Relaxed surfaces of Ca4Hf3Ta2N10 (C2/m)

Miller indices refer to the conventional cell with roughly a = 5.5 Å, b = 15.9 Å, c = 5.9 Å, beta = 108.2°. A slab's termination, or an adsorbate's site, needn't be the most stable one. Unless it was free, the lattice is the bulk crystal's, which may come from another functional.

A (10-1) slab (20 Ca, 15 Hf, 50 N and 10 Ta atoms), relaxed in r2SCAN:
95
Lattice="6.7219 0 0 0 16.0406 0 0 0 24.6763" pbc="T T F"
N 2.038 0 7.498
Ca 6.67 5.043 7.518
Ca 6.67 10.998 7.518
Ca 6.716 1.592 7.591
Ca 6.716 14.449 7.591
N 1.907 3.066 7.704
N 1.94 6.336 7.657
N 1.94 9.705 7.657
N 1.907 12.975 7.704
N 4.855 0 7.845
N 4.819 3.112 7.81
Hf 3.269 4.788 7.845
Hf 3.229 8.02 7.751
Hf 3.269 11.252 7.845
N 4.819 12.928 7.81
Ta 3.276 1.579 7.939
Ta 3.276 14.462 7.939
N 4.783 6.339 7.956
N 4.783 9.701 7.956
N 3.432 8.02 9.807
N 3.404 1.62 9.863
N 3.362 4.855 9.934
Ta 4.91 6.458 9.937
Ta 4.91 9.583 9.937
N 3.362 11.186 9.934
N 3.404 14.421 9.863
Hf 5.044 0 9.998
Hf 4.944 3.225 9.999
Ca 1.51 6.496 10.019
Ca 1.51 9.544 10.019
Hf 4.944 12.816 9.999
Ca 1.492 3.128 10.054
N 6.367 4.88 10.074
N 6.367 11.16 10.074
Ca 1.492 12.912 10.054
N 6.368 1.662 10.203
N 6.271 8.02 10.171
N 6.368 14.379 10.203
N 5.004 0 12.144
N 4.909 3.117 12.234
N 4.951 6.362 12.162
N 4.951 9.679 12.162
N 4.909 12.924 12.234
Ca 3.043 1.505 12.338
Ta 6.404 1.598 12.338
Hf 6.404 4.877 12.338
Ca 3.043 4.959 12.338
Hf 6.404 8.02 12.338
Ca 3.043 11.082 12.338
Hf 6.404 11.164 12.338
Ta 6.404 14.443 12.338
Ca 3.043 14.535 12.338
N 1.177 3.117 12.442
N 1.177 12.924 12.442
N 1.082 0 12.532
N 1.135 6.362 12.514
N 1.135 9.679 12.514
N 6.44 1.662 14.474
N 6.537 8.02 14.506
N 6.44 14.379 14.474
Ca 4.594 3.128 14.622
N 6.441 4.88 14.602
N 6.441 11.16 14.602
Ca 4.594 12.912 14.622
Hf 1.043 0 14.678
Hf 1.143 3.225 14.677
N 2.724 4.855 14.742
Ta 1.176 6.458 14.739
Ca 4.576 6.496 14.657
Ca 4.576 9.544 14.657
Ta 1.176 9.583 14.739
N 2.724 11.186 14.742
Hf 1.143 12.816 14.677
N 2.682 1.62 14.813
N 2.682 14.421 14.813
N 2.654 8.02 14.869
Ta 2.81 1.579 16.738
N 1.304 6.339 16.72
N 1.304 9.701 16.72
Ta 2.81 14.462 16.738
N 1.231 0 16.831
Hf 2.818 4.788 16.831
Hf 2.818 11.252 16.831
N 1.268 3.112 16.866
Hf 2.857 8.02 16.925
N 1.268 12.928 16.866
N 4.179 3.066 16.972
N 4.147 6.336 17.019
N 4.147 9.705 17.019
N 4.179 12.975 16.972
Ca 6.092 1.592 17.086
Ca 6.092 14.449 17.086
N 4.048 0 17.179
Ca 6.139 5.043 17.158
Ca 6.139 10.998 17.158

A (151) slab (20 Ca, 15 Hf, 50 N and 10 Ta atoms), relaxed in r2SCAN:
95
Lattice="9.2916 0 0 1.7482 11.6015 0 0 0 24.6507" pbc="T T F"
N 5.755 8.737 7.387
Ca 1.597 1.434 7.481
Ca 4.002 3.866 7.497
Ca 8.643 8.755 7.456
N 8.439 1.829 7.638
N 1.48 4.046 7.604
Ca 6.201 6.399 7.623
N 8.048 11.109 7.695
N 4.231 1.488 7.784
N 6.39 3.793 7.8
Hf 8.632 3.901 7.798
Hf 1.606 6.214 7.811
N 3.779 6.439 7.754
N 1.705 8.365 7.79
Hf 5.956 10.79 7.828
Ta 6.479 1.483 7.874
N 8.623 6.221 7.892
Ta 3.784 8.501 7.917
N 3.784 10.7 7.974
N 6.401 1.57 9.827
N 1.444 6.28 9.831
Hf 4.112 1.529 9.947
Hf 6.383 3.906 9.948
N 8.594 3.976 9.878
Ta 8.529 6.315 9.931
N 3.703 8.607 9.879
Ta 3.68 10.828 9.934
N 5.852 10.967 9.898
N 1.951 1.318 10.04
Ca 8.842 1.431 9.963
Hf 1.504 8.478 10.023
Ca 8.343 10.677 10.002
Ca 1.727 3.916 10.065
N 6.486 6.011 10.088
Ca 3.973 6.193 10.097
N 8.675 8.314 10.127
N 4.152 3.748 10.18
N 1.614 10.669 10.202
N 6.296 3.856 12.121
N 8.529 6.271 12.138
N 4.203 1.595 12.196
N 1.43 8.556 12.215
Ca 6.153 10.613 12.239
N 3.736 10.781 12.21
Hf 1.96 1.425 12.339
Ta 4.192 3.77 12.273
Ca 8.831 3.812 12.34
Hf 6.394 6.057 12.325
Ca 3.957 8.302 12.311
Hf 10.828 10.689 12.312
N 9.052 1.333 12.441
Ca 6.635 1.501 12.412
N 2.066 3.558 12.436
Ta 8.596 8.344 12.378
N 4.259 5.843 12.513
N 6.492 8.258 12.529
N 8.585 10.519 12.455
N 1.882 1.445 14.448
N 4.113 3.8 14.524
N 8.636 8.366 14.471
Ca 4.445 1.437 14.649
Hf 1.993 3.636 14.627
Ca 8.815 5.921 14.553
N 6.302 6.103 14.562
Ca 1.769 8.198 14.586
N 10.837 10.796 14.611
Ta 9.108 1.286 14.717
Ta 4.259 5.799 14.72
Hf 6.405 8.208 14.702
Hf 8.675 10.585 14.704
Ca 3.946 10.683 14.687
N 6.936 1.147 14.752
N 9.085 3.507 14.772
N 2.052 5.834 14.82
N 4.194 8.138 14.772
N 6.387 10.544 14.824
N 9.004 1.414 16.677
Ta 9.004 3.613 16.734
Hf 6.832 1.324 16.823
Hf 1.89 5.9 16.839
N 4.165 5.893 16.759
Ta 6.309 10.631 16.776
N 1.791 3.749 16.861
N 9.009 5.674 16.897
Hf 4.156 8.213 16.853
N 6.398 8.321 16.851
N 8.557 10.626 16.867
N 4.74 1.005 16.956
Ca 6.587 5.715 17.028
N 2.017 8.068 17.047
N 4.349 10.285 17.013
Ca 4.145 3.359 17.195
Ca 8.786 8.248 17.154
Ca 1.899 10.68 17.17
N 7.033 3.377 17.264
